Relaxed structures: Ibam Ti6Ge5(010) on Pm-3n Nb3Sn(100)

2 cells of Ti6Ge5(010) on 3 of Nb3Sn(100), with [001] along [010]; the film is strained by +1.7% and +0.3% in the plane and −0.2% along its normal. The learned potential PET-MAD placed the film on the substrate, for up to three pairs of terminations. DFT then relaxed up to 6 Å on each side of the interface, with the rest of the substrate held and the rest of the film rigid, and the same atoms of each slab alone.

The interface (40 Ge, 45 Nb, 15 Sn and 48 Ti atoms), relaxed in r2SCAN+rVV10:
148
Lattice="5.2912 0 0 0 15.8735 0 0 0 43.2" pbc="T T F"
Sn 2.641 2.638 7.352
Sn 2.641 7.93 7.352
Sn 2.641 13.221 7.352
Nb 1.244 5.28 7.651
Nb 4.038 5.284 7.66
Nb 1.244 10.572 7.651
Nb 4.038 10.575 7.66
Nb 1.244 15.863 7.651
Nb 4.038 15.866 7.66
Nb 5.286 2.642 8.68
Nb 5.286 7.933 8.68
Nb 5.286 13.224 8.68
Nb 2.643 3.972 10.046
Nb 2.643 9.263 10.046
Nb 2.643 14.554 10.046
Nb 2.644 1.316 10.052
Nb 2.644 6.607 10.052
Nb 2.644 11.899 10.052
Sn 0 5.288 10.196
Sn 0 10.58 10.196
Sn 0 15.871 10.196
Nb 5.288 2.642 11.403
Nb 5.288 7.934 11.403
Nb 5.288 13.225 11.403
Nb 1.323 0 12.737
Nb 3.968 0 12.737
Sn 2.646 2.646 12.737
Nb 1.323 5.291 12.737
Nb 3.968 5.291 12.737
Sn 2.646 7.937 12.737
Nb 1.323 10.582 12.737
Nb 3.968 10.582 12.737
Sn 2.646 13.228 12.737
Nb 0 13.205 14.009
Nb 0 2.66 14.09
Nb 0 7.898 14.067
Sn 0 0.011 15.325
Nb 2.646 11.877 15.33
Nb 2.645 14.559 15.309
Nb 2.646 1.355 15.379
Nb 2.646 6.572 15.411
Nb 2.646 9.236 15.382
Sn 0 10.547 15.35
Nb 2.646 3.93 15.485
Sn 0 5.269 15.456
Nb 0 7.909 16.741
Nb 0 13.226 16.656
Nb 0 2.645 16.806
Sn 2.646 13.256 17.875
Nb 1.3 15.806 17.909
Nb 3.992 15.806 17.91
Sn 2.646 7.946 17.982
Nb 1.297 10.595 17.982
Nb 3.994 10.595 17.982
Sn 2.646 2.552 18.132
Nb 1.316 5.283 18.191
Nb 3.976 5.283 18.191
Nb 0.001 12.958 19.254
Nb 0 8.372 19.353
Nb 0 1.76 19.496
Ge 2.646 12.038 20.349
Ti 2.646 14.957 20.418
Ge 0 15.15 20.377
Ge 2.647 4.501 20.56
Ge 0.001 6.167 20.596
Ti 0 10.859 20.638
Ti 2.647 7.17 20.652
Ti 0.001 3.628 20.797
Ti 2.647 10.106 22.101
Ti 2.647 2.426 22.174
Ti 0.001 8.293 22.202
Ti 0.002 0.706 22.326
Ti 1.324 13.268 22.436
Ti 3.969 13.268 22.436
Ti 1.336 5.357 22.769
Ti 3.958 5.357 22.769
Ge 2.647 15.683 22.961
Ge 2.647 7.668 23.147
Ge 0.002 10.945 23.152
Ge 0.002 3.101 23.265
Ge 2.646 11.742 24.354
Ge 0.001 14.774 24.372
Ge 2.647 3.795 24.472
Ge 0.001 6.883 24.48
Ti 1.332 1.356 24.752
Ti 3.961 1.356 24.751
Ti 1.328 9.308 24.754
Ti 3.966 9.308 24.753
Ti 2.647 14.21 25.48
Ti 0.001 4.45 25.635
Ti 2.647 6.248 25.586
Ti 0.001 12.359 25.559
Ge 2.649 0.597 26.819
Ge 5.29 2.141 26.813
Ge 2.649 8.534 26.819
Ge 5.29 10.078 26.813
Ti 2.646 3.29 26.913
Ti 0.001 7.384 26.917
Ti 2.646 11.227 26.913
Ti 0.001 15.321 26.917
Ge 1.324 5.337 27.967
Ge 3.97 5.336 27.967
Ge 1.324 13.274 27.967
Ge 3.97 13.273 27.967
Ti 0 3.29 29.018
Ti 2.648 7.382 29.02
Ti 0 11.226 29.018
Ti 2.648 15.319 29.02
Ge 0.001 0.594 29.121
Ge 2.648 2.142 29.117
Ge 0.001 8.531 29.121
Ge 2.648 10.078 29.117
Ti 2.648 4.476 30.345
Ti 0 6.196 30.344
Ti 2.648 12.413 30.345
Ti 0 14.133 30.344
Ti 1.323 1.371 31.19
Ti 3.969 1.367 31.191
Ti 1.323 9.308 31.19
Ti 3.969 9.304 31.191
Ge 0.002 3.774 31.477
Ge 2.648 6.898 31.477
Ge 0.002 11.711 31.477
Ge 2.648 14.835 31.477
Ge 2.646 2.974 32.837
Ge 0.001 7.699 32.838
Ge 2.646 10.91 32.837
Ge 0.001 15.636 32.838
Ti 1.324 5.339 33.176
Ti 3.969 5.335 33.179
Ti 1.324 13.275 33.176
Ti 3.969 13.271 33.179
Ti 2.65 0.382 33.769
Ti 0.003 2.353 33.769
Ti 2.65 8.318 33.769
Ti 0.003 10.29 33.769
Ge 0.003 4.452 35.31
Ge 2.644 6.226 35.31
Ge 0.003 12.389 35.31
Ge 2.644 14.163 35.31
Ti 2.643 3.527 35.366
Ti 5.286 7.152 35.368
Ti 2.643 11.464 35.366
Ti 5.286 15.088 35.368
Ge 1.328 1.365 35.973
Ge 3.972 1.377 35.973
Ge 1.328 9.302 35.973
Ge 3.972 9.313 35.973

The strained slab of Ibam Ti6Ge5(010) alone (40 Ge and 48 Ti atoms), relaxed in r2SCAN+rVV10:
88
Lattice="5.2912 0 0 0 15.8735 0 0 0 28.8" pbc="T T F"
Ge 2.651 4.136 6.67
Ge 0.006 6.493 6.67
Ge 2.651 12.073 6.67
Ge 0.006 14.43 6.67
Ti 0.006 3.942 6.778
Ti 2.651 6.687 6.781
Ti 0.006 11.879 6.778
Ti 2.651 14.624 6.781
Ti 0.005 0.391 8.407
Ti 2.65 2.3 8.406
Ti 0.005 8.328 8.407
Ti 2.65 10.237 8.406
Ti 1.328 5.315 8.844
Ti 3.974 5.315 8.844
Ti 1.328 13.252 8.844
Ti 3.974 13.252 8.844
Ge 0.005 2.926 9.142
Ge 2.65 7.702 9.145
Ge 0.005 10.863 9.142
Ge 2.65 15.639 9.145
Ge 2.651 3.788 10.604
Ge 0.006 6.843 10.606
Ge 2.651 11.725 10.604
Ge 0.006 14.78 10.606
Ti 1.328 1.346 10.873
Ti 3.973 1.346 10.872
Ti 1.328 9.283 10.873
Ti 3.973 9.283 10.872
Ti 0.005 4.398 11.711
Ti 2.651 6.234 11.713
Ti 0.005 12.334 11.711
Ti 2.651 14.171 11.713
Ge 2.653 0.576 12.962
Ge 0.003 2.119 12.957
Ge 2.653 8.512 12.962
Ge 0.003 10.056 12.957
Ti 2.65 3.269 13.057
Ti 0.005 7.362 13.06
Ti 2.65 11.206 13.057
Ti 0.005 15.299 13.06
Ge 1.328 5.315 14.11
Ge 3.973 5.314 14.111
Ge 1.328 13.252 14.11
Ge 3.973 13.251 14.111
Ti 0.004 3.268 15.162
Ti 2.652 7.36 15.163
Ti 0.004 11.205 15.162
Ti 2.652 15.297 15.163
Ge 0.005 0.573 15.265
Ge 2.652 2.12 15.261
Ge 0.005 8.509 15.265
Ge 2.652 10.057 15.261
Ti 2.652 4.454 16.488
Ti 0.004 6.175 16.488
Ti 2.652 12.391 16.488
Ti 0.004 14.111 16.488
Ti 1.327 1.349 17.334
Ti 3.973 1.345 17.334
Ti 1.327 9.286 17.334
Ti 3.973 9.282 17.334
Ge 0.006 3.752 17.621
Ge 2.652 6.877 17.621
Ge 0.006 11.689 17.621
Ge 2.652 14.813 17.621
Ge 2.65 2.952 18.981
Ge 0.005 7.677 18.981
Ge 2.65 10.889 18.981
Ge 0.005 15.614 18.981
Ti 1.328 5.317 19.319
Ti 3.973 5.313 19.323
Ti 3.973 13.25 19.323
Ti 1.328 13.254 19.319
Ti 2.654 0.36 19.913
Ti 0.007 2.331 19.912
Ti 2.654 8.297 19.913
Ti 0.007 10.268 19.912
Ti 2.647 3.506 21.509
Ge 0.007 4.43 21.454
Ge 2.648 6.205 21.453
Ti 5.29 7.13 21.512
Ti 2.647 11.442 21.509
Ge 0.007 12.367 21.454
Ge 2.648 14.141 21.453
Ti 5.29 15.067 21.512
Ge 1.332 1.344 22.116
Ge 3.976 1.355 22.117
Ge 1.332 9.28 22.116
Ge 3.976 9.292 22.117

The interface (40 Ge, 45 Nb, 15 Sn and 48 Ti atoms), relaxed in r2SCAN+rVV10:
148
Lattice="5.2912 0 0 0 15.8735 0 0 0 43.2" pbc="T T F"
Sn 2.641 2.638 7.372
Sn 2.641 7.93 7.372
Sn 2.641 13.221 7.372
Nb 1.244 5.28 7.671
Nb 4.038 5.284 7.68
Nb 1.244 10.572 7.671
Nb 4.038 10.575 7.68
Nb 1.244 15.863 7.671
Nb 4.038 15.866 7.68
Nb 5.286 2.642 8.7
Nb 5.286 7.933 8.7
Nb 5.286 13.224 8.7
Nb 2.644 1.316 10.072
Nb 2.643 3.972 10.066
Nb 2.644 6.607 10.072
Nb 2.643 9.263 10.066
Nb 2.644 11.899 10.072
Nb 2.643 14.554 10.066
Sn 0 5.288 10.215
Sn 0 10.58 10.215
Sn 0 15.871 10.215
Nb 5.288 2.642 11.423
Nb 5.288 7.934 11.423
Nb 5.288 13.225 11.423
Nb 1.323 0 12.757
Nb 3.968 0 12.757
Sn 2.646 2.646 12.757
Nb 1.323 5.291 12.757
Nb 3.968 5.291 12.757
Sn 2.646 7.937 12.757
Nb 1.323 10.582 12.757
Nb 3.968 10.582 12.757
Sn 2.646 13.228 12.757
Nb 0 2.617 14.025
Nb 0 7.945 14.071
Nb 0 13.234 14.089
Nb 2.646 1.298 15.293
Nb 2.645 3.98 15.341
Sn 0 5.316 15.404
Nb 2.645 6.63 15.386
Nb 2.645 9.23 15.436
Sn 0 10.541 15.427
Nb 2.646 11.905 15.411
Nb 2.645 14.522 15.386
Sn 0 15.843 15.521
Nb 5.29 2.672 16.57
Nb 5.29 13.144 16.699
Nb 0 7.896 16.798
Sn 2.645 2.582 17.849
Sn 2.645 13.287 17.994
Nb 1.312 5.222 18.085
Nb 3.977 5.222 18.085
Sn 2.645 7.851 18.069
Nb 1.291 10.559 18.126
Nb 3.999 10.56 18.126
Nb 1.304 0.016 18.383
Nb 3.985 0.016 18.383
Nb 5.29 2.627 18.969
Nb 5.29 13.372 19.252
Nb 0 8.186 19.4
Ge 1.351 4.09 20.62
Ge 3.937 4.09 20.62
Ge 1.45 11.869 20.633
Ge 3.838 11.869 20.633
Ge 2.644 8.98 20.784
Ge 2.644 0.982 20.871
Ti 2.644 6.288 20.872
Ti 2.644 14.208 20.901
Ge 5.29 15.239 20.969
Ge 5.29 6.414 21.09
Ti 5.29 9.941 21.164
Ti 5.29 1.943 21.287
Ti 5.29 12.992 22.57
Ti 2.644 2.986 22.692
Ti 2.644 10.908 22.733
Ti 5.29 4.774 22.889
Ti 1.328 7.971 22.991
Ti 3.96 7.971 22.991
Ti 1.337 0.031 23.158
Ti 3.951 0.031 23.158
Ge 2.644 13.549 23.517
Ge 2.644 5.604 23.572
Ge 5.289 10.287 23.664
Ge 5.289 2.293 23.769
Ge 2.644 1.563 24.939
Ge 5.289 6.463 24.921
Ge 2.644 9.456 24.923
Ge 5.289 14.348 24.914
Ti 1.331 11.934 25.23
Ti 3.957 11.934 25.231
Ti 1.323 4.006 25.271
Ti 3.965 4.006 25.272
Ti 5.29 0.874 26.088
Ti 2.644 7.092 26.087
Ti 5.29 8.811 26.088
Ti 2.644 15.029 26.087
Ge 0.001 3.212 27.316
Ge 2.642 4.755 27.311
Ge 0.001 11.149 27.316
Ge 2.642 12.692 27.311
Ti 2.644 2.062 27.414
Ti 5.289 5.905 27.411
Ti 2.644 9.998 27.414
Ti 5.289 13.842 27.411
Ge 1.321 0.014 28.465
Ge 3.967 0.015 28.464
Ge 1.321 7.951 28.465
Ge 3.967 7.951 28.464
Ti 0 2.06 29.517
Ti 2.643 5.904 29.516
Ti 0 9.996 29.517
Ti 2.643 13.841 29.516
Ge 2.643 3.209 29.619
Ge 0 4.756 29.615
Ge 2.643 11.146 29.619
Ge 0 12.693 29.615
Ti 2.643 0.874 30.842
Ti 0 7.09 30.842
Ti 2.643 8.811 30.842
Ti 0 15.027 30.842
Ti 1.321 3.984 31.699
Ti 3.966 3.984 31.698
Ti 1.321 11.92 31.699
Ti 3.966 11.921 31.698
Ge 5.29 1.564 31.958
Ge 2.646 6.401 31.959
Ge 5.29 9.5 31.958
Ge 2.646 14.338 31.959
Ge 2.643 2.404 33.41
Ge 5.29 5.561 33.415
Ge 2.643 10.341 33.41
Ge 5.29 13.497 33.415
Ti 1.321 0.015 33.68
Ti 3.968 0.018 33.681
Ti 1.321 7.952 33.68
Ti 3.968 7.955 33.681
Ti 5.288 3.019 34.153
Ti 2.644 4.942 34.151
Ti 5.288 10.956 34.153
Ti 2.644 12.879 34.151
Ti 2.647 1.392 35.77
Ti 0 6.58 35.776
Ti 2.647 9.329 35.77
Ti 0 14.516 35.776
Ge 0.002 1.183 35.889
Ge 2.647 6.785 35.885
Ge 0.002 9.119 35.889
Ge 2.647 14.722 35.885

The strained slab of Ibam Ti6Ge5(010) alone (40 Ge and 48 Ti atoms), relaxed in r2SCAN+rVV10:
88
Lattice="5.2912 0 0 0 15.8735 0 0 0 28.8" pbc="T T F"
Ge 1.322 3.962 6.702
Ge 3.967 3.962 6.701
Ge 1.32 11.902 6.702
Ge 3.967 11.902 6.701
Ge 2.644 0.902 7.294
Ti 5.29 1.805 7.275
Ti 2.644 6.119 7.275
Ge 5.29 7.027 7.293
Ge 2.644 8.837 7.294
Ti 5.289 9.744 7.275
Ti 2.644 14.058 7.276
Ge 5.29 14.962 7.293
Ti 2.644 2.989 8.919
Ti 5.29 4.939 8.916
Ti 2.643 10.926 8.917
Ti 5.289 12.875 8.918
Ti 1.321 7.933 9.421
Ti 3.967 7.932 9.42
Ti 1.321 15.869 9.42
Ti 3.967 15.869 9.42
Ge 5.29 2.349 9.818
Ge 2.644 5.579 9.818
Ge 5.289 10.286 9.818
Ge 2.644 13.515 9.818
Ge 2.644 1.541 11.164
Ge 5.289 6.386 11.162
Ge 2.645 9.479 11.163
Ge 5.29 14.323 11.162
Ti 1.321 3.963 11.461
Ti 3.967 3.963 11.463
Ti 1.321 11.9 11.461
Ti 3.967 11.9 11.463
Ti 5.29 0.855 12.313
Ti 2.644 7.073 12.312
Ti 5.29 8.792 12.313
Ti 2.644 15.01 12.312
Ge 0.001 3.193 13.542
Ge 2.642 4.736 13.536
Ge 0.001 11.13 13.542
Ge 2.642 12.673 13.536
Ti 2.644 2.043 13.64
Ti 5.289 5.886 13.636
Ti 2.644 9.979 13.64
Ti 5.289 13.823 13.636
Ge 1.321 7.932 14.69
Ge 3.967 7.932 14.69
Ge 1.321 15.868 14.69
Ge 3.967 15.869 14.69
Ti 0 2.041 15.743
Ti 2.643 5.885 15.741
Ti 0 9.977 15.743
Ti 2.643 13.822 15.741
Ge 2.643 3.19 15.844
Ge 0 4.737 15.84
Ge 2.643 11.127 15.844
Ge 0 12.674 15.84
Ti 2.643 0.855 17.067
Ti 0 7.071 17.068
Ti 2.643 8.792 17.067
Ti 0 15.008 17.068
Ti 1.321 3.965 17.924
Ti 3.966 3.965 17.924
Ti 1.321 11.901 17.924
Ti 3.966 11.902 17.924
Ge 5.29 1.544 18.184
Ge 2.646 6.382 18.185
Ge 5.29 9.481 18.184
Ge 2.646 14.319 18.185
Ge 2.643 2.385 19.636
Ge 5.29 5.542 19.641
Ge 2.643 10.322 19.636
Ge 5.29 13.478 19.641
Ti 3.968 -0.001 19.906
Ti 1.321 7.933 19.905
Ti 3.968 7.936 19.906
Ti 1.321 15.869 19.905
Ti 5.288 3 20.379
Ti 2.644 4.923 20.376
Ti 5.288 10.937 20.379
Ti 2.644 12.86 20.376
Ti 2.647 1.373 21.995
Ti 0 6.561 22.001
Ti 2.647 9.31 21.995
Ti 0 14.497 22.001
Ge 0.002 1.164 22.114
Ge 2.647 6.766 22.11
Ge 0.002 9.1 22.114
Ge 2.647 14.703 22.11

The interface (40 Ge, 45 Nb, 15 Sn and 48 Ti atoms), relaxed in r2SCAN+rVV10:
148
Lattice="5.2912 0 0 0 15.8735 0 0 0 43.2" pbc="T T F"
Nb 5.271 2.636 7.131
Nb 5.271 7.927 7.131
Nb 5.271 13.218 7.131
Sn 5.289 5.283 8.117
Sn 5.289 10.574 8.117
Sn 5.289 15.865 8.117
Nb 2.642 1.393 8.402
Nb 2.644 3.886 8.389
Nb 2.642 6.684 8.402
Nb 2.644 9.177 8.389
Nb 2.642 11.975 8.402
Nb 2.644 14.468 8.389
Nb 0.001 2.639 9.568
Nb 0.001 7.93 9.568
Nb 0.001 13.221 9.568
Nb 1.323 5.288 10.893
Nb 3.969 5.29 10.893
Nb 1.323 10.58 10.893
Nb 3.969 10.581 10.893
Nb 1.323 15.871 10.893
Nb 3.969 15.872 10.893
Sn 2.648 2.644 11.009
Sn 2.648 7.935 11.009
Sn 2.648 13.226 11.009
Nb 0 2.646 12.261
Nb 0 7.937 12.261
Nb 0 13.228 12.261
Sn 0 0 13.584
Nb 2.646 1.323 13.584
Nb 2.646 3.968 13.584
Sn 0 5.291 13.584
Nb 2.646 6.614 13.584
Nb 2.646 9.259 13.584
Sn 0 10.582 13.584
Nb 2.646 11.905 13.584
Nb 2.646 14.551 13.584
Nb 5.29 2.647 14.909
Nb 0.001 13.23 14.92
Nb 0 7.94 14.988
Nb 1.329 0.009 16.144
Nb 3.963 0.009 16.144
Sn 2.644 2.657 16.167
Nb 1.321 5.293 16.225
Nb 3.967 5.293 16.222
Sn 2.645 7.905 16.234
Nb 1.319 10.597 16.221
Nb 3.973 10.597 16.221
Sn 2.647 13.259 16.23
Nb 5.288 2.597 17.576
Nb 0.001 13.241 17.642
Nb 0 7.905 17.936
Sn 0.002 15.845 18.603
Nb 2.647 1.338 18.735
Nb 2.648 9.339 18.688
Sn 5.283 5.159 18.75
Sn 0.001 10.667 18.827
Nb 2.646 11.977 18.832
Nb 2.632 3.824 18.865
Nb 2.643 6.537 18.98
Nb 2.648 14.518 19
Ge 1.277 8.232 20.635
Ge 4.02 8.23 20.634
Ge 1.356 0.257 20.945
Ge 3.946 0.257 20.945
Ti 0.005 13.806 20.967
Ge 0.014 3.354 21.252
Ge 2.652 5.039 21.309
Ti 0.008 6.097 21.338
Ge 2.651 12.935 21.311
Ti 2.652 2.422 21.39
Ti 2.651 10.333 21.361
Ge 0.006 11.202 21.523
Ti 2.651 7.182 22.808
Ti 0.006 1.299 22.93
Ti 0.005 9.047 22.89
Ti 2.652 15.005 22.934
Ti 1.323 4.208 23.445
Ti 3.984 4.207 23.439
Ti 1.346 12.141 23.492
Ti 3.957 12.141 23.491
Ge 0.006 14.487 23.739
Ge 2.653 1.861 23.904
Ge 0.005 6.535 23.859
Ge 2.652 9.75 23.876
Ge 0.006 2.65 25.197
Ge 2.654 5.759 25.162
Ge 0.006 10.555 25.182
Ge 2.652 13.671 25.212
Ti 1.326 0.206 25.471
Ti 3.978 0.206 25.473
Ti 1.328 8.151 25.492
Ti 3.976 8.151 25.493
Ti 2.652 3.329 26.334
Ti 0.007 5.047 26.335
Ti 2.652 11.265 26.334
Ti 0.007 12.984 26.335
Ge 2.65 0.992 27.558
Ge 0.009 7.385 27.564
Ge 2.65 8.928 27.558
Ge 0.009 15.322 27.564
Ti 0.006 2.141 27.658
Ti 2.652 6.235 27.662
Ti 0.006 10.078 27.658
Ti 2.652 14.172 27.662
Ge 1.329 4.187 28.712
Ge 3.975 4.188 28.711
Ge 1.329 12.124 28.712
Ge 3.975 12.124 28.711
Ti 2.651 2.141 29.763
Ti 0.008 6.233 29.765
Ti 2.651 10.077 29.763
Ti 0.008 14.169 29.765
Ge 0.008 0.992 29.862
Ge 2.651 7.382 29.866
Ge 0.008 8.929 29.862
Ge 2.651 15.319 29.866
Ti 0.008 3.327 31.09
Ti 2.651 5.047 31.089
Ti 0.008 11.263 31.09
Ti 2.651 12.984 31.089
Ti 1.329 0.22 31.946
Ti 3.974 0.22 31.946
Ti 1.329 8.157 31.946
Ti 3.974 8.157 31.946
Ge 2.654 2.637 32.207
Ge 0.006 5.737 32.206
Ge 2.654 10.574 32.207
Ge 0.006 13.673 32.206
Ge 0.007 1.797 33.663
Ge 2.651 6.577 33.657
Ge 0.007 9.734 33.663
Ge 2.651 14.514 33.657
Ti 1.329 4.188 33.927
Ti 3.976 4.191 33.928
Ti 1.329 12.125 33.927
Ti 3.976 12.128 33.928
Ti 2.652 1.178 34.398
Ti 0.005 7.192 34.401
Ti 2.652 9.115 34.398
Ti 0.005 15.129 34.401
Ti 0.008 2.816 36.023
Ti 2.655 5.565 36.017
Ti 0.008 10.753 36.023
Ti 2.655 13.502 36.017
Ge 2.655 3.021 36.132
Ge 0.01 5.356 36.136
Ge 2.655 10.958 36.132
Ge 0.01 13.292 36.136
